Relaxed point defects in AsC20Al27Be (Cm)

Each is one defect in a periodic cell, named by the atoms that it adds and removes. Nearby atoms may have rearranged, and its site needn't be the most stable one. Unless it was free, the lattice is the bulk crystal's, which may come from another functional.

One interstitial H atom (Al81As3Be3C60H, charge +1), relaxed in r2SCAN:
148
Lattice="0 10.0751 0 7.7341 0 -8.3209 -12.7083 5.0375 -8.3493" pbc="T T T"
Al -3.712 6.708 -15.582
Al -3.714 10.066 -15.581
Al -3.715 13.42 -15.581
C -6.912 5.024 -13.751
C -6.912 8.387 -13.752
C -6.908 11.744 -13.759
C -1.036 5.024 -13.727
C -3.928 6.705 -13.699
C -1.036 8.387 -13.728
C -3.929 10.063 -13.699
C -1.037 11.743 -13.725
C -3.93 13.422 -13.698
Al -4.947 5.026 -13.451
Al -4.947 8.385 -13.452
Al -4.947 11.742 -13.453
Al -7.874 6.705 -13.411
Al -7.874 10.069 -13.404
Al -7.877 13.417 -13.403
Al -1.984 6.705 -13.343
Al -1.989 10.064 -13.344
Al -1.989 13.422 -13.343
Al 1.853 3.343 -11.573
Al -6.884 5.028 -11.603
Al -3.963 6.705 -11.589
Al 1.842 6.706 -11.577
Al -6.883 8.385 -11.603
Al -3.966 10.064 -11.59
Al 1.854 10.07 -11.573
Al -6.881 11.743 -11.6
Al -3.965 13.422 -11.589
Al -1.044 5.023 -11.544
Al -1.043 8.387 -11.545
Al -1.045 11.743 -11.544
C -4.946 5.026 -11.255
C -7.87 6.707 -11.259
C -4.945 8.384 -11.256
C -7.864 10.064 -11.257
C -4.945 11.744 -11.254
C -7.864 13.422 -11.257
C -2.019 3.346 -11.221
C 0.89 5.023 -11.233
C -2.014 6.706 -11.225
C 0.891 8.39 -11.233
C -2.019 10.065 -11.222
C 0.888 11.744 -11.224
Al -10.476 5.022 -9.417
Al -10.478 8.391 -9.418
Al -10.474 11.744 -9.415
Al -2.021 3.345 -9.301
Al 3.707 3.365 -9.33
Al -4.9 5.03 -9.333
Al 0.855 5.028 -9.312
Al -7.749 6.706 -9.339
Al -2.019 6.706 -9.307
Al 3.717 6.709 -9.342
Al -4.899 8.382 -9.334
Al 0.855 8.384 -9.312
Al 3.706 10.045 -9.329
Al -7.743 10.064 -9.337
Al -2.02 10.066 -9.302
Al -4.889 11.745 -9.331
Al 0.848 11.743 -9.3
Al -7.743 13.424 -9.337
C 4.67 5.029 -8.359
C 4.666 8.384 -8.355
C 4.65 1.668 -8.344
C -3.927 3.34 -8.318
C 1.811 3.353 -8.315
C -6.795 5.026 -8.336
C -1.056 5.024 -8.319
C -9.63 6.706 -8.346
C -3.933 6.705 -8.333
C 1.815 6.706 -8.325
C -6.795 8.386 -8.336
C -1.055 8.386 -8.32
C -9.628 10.063 -8.342
C -3.927 10.072 -8.32
C 1.81 10.06 -8.315
C -6.796 11.744 -8.334
C -1.05 11.742 -8.296
C -9.628 13.426 -8.341
Al 2.79 1.67 -7.345
Al -5.822 3.346 -7.33
Al -0.083 3.368 -7.306
Al 5.528 3.37 -7.305
Al -8.661 5.025 -7.32
Al -2.963 5.027 -7.326
Al 2.792 5.039 -7.34
Al -5.829 6.706 -7.333
Al -0.082 6.704 -7.316
Al 5.536 6.709 -7.32
Al -8.662 8.386 -7.321
Al -2.962 8.384 -7.328
Al 2.79 8.372 -7.339
Al -0.082 10.042 -7.306
Al 5.525 10.037 -7.303
Al -5.821 10.066 -7.33
Al -8.659 11.742 -7.318
Al -2.945 11.743 -7.305
C 2.883 1.669 -5.426
C -5.866 3.342 -5.411
C -0.047 3.367 -5.375
C -2.976 5.029 -5.413
C 2.885 5.032 -5.42
C -5.883 6.706 -5.417
C -0.049 6.705 -5.402
C -2.976 8.382 -5.414
C 2.883 8.38 -5.419
C -0.047 10.045 -5.375
C -5.865 10.069 -5.411
C -2.925 11.743 -5.364
Al -0.976 1.669 -5.078
Al -3.928 3.347 -5.063
Al 1.901 3.352 -5.085
Al -6.832 5.022 -5.062
Al -3.948 6.706 -5.078
Al 1.876 6.705 -5.065
Al -6.833 8.39 -5.062
Al -3.927 10.063 -5.065
Al 1.902 10.062 -5.085
Al -6.834 11.743 -5.061
Al -1.04 5.06 -5.026
Al -1.04 8.35 -5.027
Al 2.898 1.669 -3.312
Al -2.995 5.038 -3.265
Al 2.903 5.031 -3.305
Al -2.993 8.373 -3.264
Al 2.903 8.382 -3.305
Al -2.986 1.669 -3.238
Al -0.044 3.446 -3.211
Al -0.041 9.968 -3.216
Al -0.059 6.705 -3.093
C 1.929 3.349 -2.952
C 1.931 10.064 -2.951
C -3.942 3.346 -2.92
C -1.084 5.044 -2.885
C -3.968 6.706 -2.931
C 1.935 6.706 -2.945
C -1.081 8.37 -2.89
C -3.94 10.066 -2.92
C -1.013 1.668 -2.824
H -0.08 1.669 -2.232
Be -1.418 5.023 -1.194
Be -1.392 8.39 -1.201
Be -1.522 1.664 -1.039
As -0.036 3.347 -0.101
As -0.022 6.707 -0.108
As -0.039 10.065 -0.103

One interstitial H atom (Al81As3Be3C60H, charge -1), loosely relaxed in r2SCAN:
148
Lattice="0 10.0751 0 7.7341 0 -8.3209 -12.7083 5.0375 -8.3493" pbc="T T T"
Al -3.709 6.717 -15.6
Al -3.638 10.228 -15.582
Al -3.638 13.274 -15.58
C -6.909 5.037 -13.768
C -6.908 8.392 -13.769
C -6.912 11.752 -13.767
C -1.032 5.035 -13.737
C -3.924 6.714 -13.71
C -1.033 8.395 -13.735
C -3.93 10.066 -13.696
C -1.005 11.753 -13.694
C -3.93 13.435 -13.694
Al -4.94 5.03 -13.485
Al -4.94 8.396 -13.487
Al -4.946 11.75 -13.452
Al -7.878 6.715 -13.42
Al -1.984 6.714 -13.357
Al -7.877 10.072 -13.418
Al -7.877 13.432 -13.418
Al -1.983 10.076 -13.333
Al -1.983 13.429 -13.335
Al 1.854 3.357 -11.577
Al -6.874 5.037 -11.616
Al -1.042 5.037 -11.552
Al -3.965 6.714 -11.606
Al 1.852 6.715 -11.583
Al -6.875 8.393 -11.617
Al -1.042 8.393 -11.551
Al -3.966 10.068 -11.603
Al 1.854 10.074 -11.577
Al -6.88 11.753 -11.616
Al -1.029 11.751 -11.551
Al -3.965 13.436 -11.602
C -4.942 5.039 -11.257
C -7.859 6.715 -11.264
C -4.942 8.39 -11.259
C -7.852 10.073 -11.275
C -4.943 11.752 -11.26
C -7.854 13.432 -11.275
C -2.014 3.356 -11.227
C 0.889 5.037 -11.236
C -2.016 6.715 -11.233
C 0.89 8.394 -11.236
C -2.015 10.072 -11.224
C 0.901 11.753 -11.223
Al -10.461 5.035 -9.419
Al -10.462 8.397 -9.417
Al -10.474 11.755 -9.432
Al -2.017 3.354 -9.31
Al 3.725 3.358 -9.342
Al -4.891 5.037 -9.335
Al 0.855 5.035 -9.31
Al -7.739 6.713 -9.34
Al -2.018 6.715 -9.312
Al 3.721 6.716 -9.342
Al -4.893 8.395 -9.337
Al 0.856 8.395 -9.311
Al -7.739 10.079 -9.349
Al -2.017 10.075 -9.308
Al 3.725 10.074 -9.341
Al -4.9 11.753 -9.337
Al 0.862 11.753 -9.305
Al -7.741 13.428 -9.349
C 4.674 1.678 -8.357
C 4.66 5.031 -8.361
C 4.661 8.399 -8.36
C -9.584 10.02 -8.412
C -9.588 13.484 -8.413
C -3.925 3.355 -8.336
C 1.814 3.357 -8.326
C -6.779 5.039 -8.338
C -1.055 5.035 -8.332
C -9.613 6.715 -8.345
C -3.92 6.717 -8.335
C 1.812 6.715 -8.331
C -6.779 8.39 -8.339
C -1.053 8.394 -8.331
C -3.926 10.075 -8.336
C 1.815 10.074 -8.328
C -6.798 11.754 -8.335
C -1.053 11.753 -8.33
Al 2.799 1.678 -7.343
Al -5.828 3.349 -7.341
Al -0.084 3.356 -7.306
Al 5.552 3.358 -7.335
Al -8.664 5.026 -7.339
Al -2.948 5.036 -7.326
Al 2.792 5.033 -7.344
Al -5.817 6.715 -7.34
Al -0.085 6.714 -7.306
Al 5.543 6.714 -7.329
Al -8.664 8.403 -7.337
Al -2.947 8.395 -7.326
Al 2.794 8.398 -7.344
Al -5.83 10.083 -7.342
Al -0.084 10.075 -7.306
Al 5.551 10.071 -7.334
Al -8.789 11.753 -7.305
Al -2.946 11.752 -7.324
H -10.603 11.749 -7.006
C 2.88 1.678 -5.422
C -5.867 3.359 -5.42
C -0.053 3.355 -5.394
C -2.962 5.037 -5.414
C 2.878 5.035 -5.423
C -5.872 6.716 -5.421
C -0.054 6.716 -5.393
C -2.962 8.395 -5.414
C 2.879 8.397 -5.424
C -5.867 10.073 -5.421
C -0.052 10.076 -5.394
C -2.957 11.753 -5.409
Al -3.927 3.356 -5.076
Al 1.872 3.356 -5.064
Al -6.831 5.035 -5.073
Al -3.93 6.716 -5.079
Al 1.875 6.716 -5.069
Al -6.831 8.397 -5.073
Al -3.927 10.075 -5.076
Al 1.872 10.075 -5.065
Al -6.819 11.753 -5.068
Al -1.006 1.678 -4.991
Al -1.01 5.032 -4.997
Al -1.01 8.399 -4.996
Al -2.978 1.678 -3.254
Al 2.903 1.679 -3.309
Al -2.984 5.035 -3.267
Al 2.907 5.035 -3.308
Al -2.984 8.396 -3.267
Al 2.906 8.398 -3.309
Al -0.056 3.357 -3.075
Al -0.064 6.715 -3.093
Al -0.057 10.074 -3.076
C 1.941 6.716 -2.956
C -1.062 1.679 -2.868
C -3.955 3.357 -2.933
C 1.942 3.356 -2.947
C -1.07 5.031 -2.894
C -3.956 6.716 -2.934
C -1.069 8.4 -2.893
C -3.954 10.074 -2.932
C 1.941 10.076 -2.949
Be -1.366 1.678 -1.171
Be -1.401 5.049 -1.201
Be -1.4 8.381 -1.201
As -0.097 6.713 -0.208
As 0.007 3.394 -0.075
As 0.01 10.036 -0.075
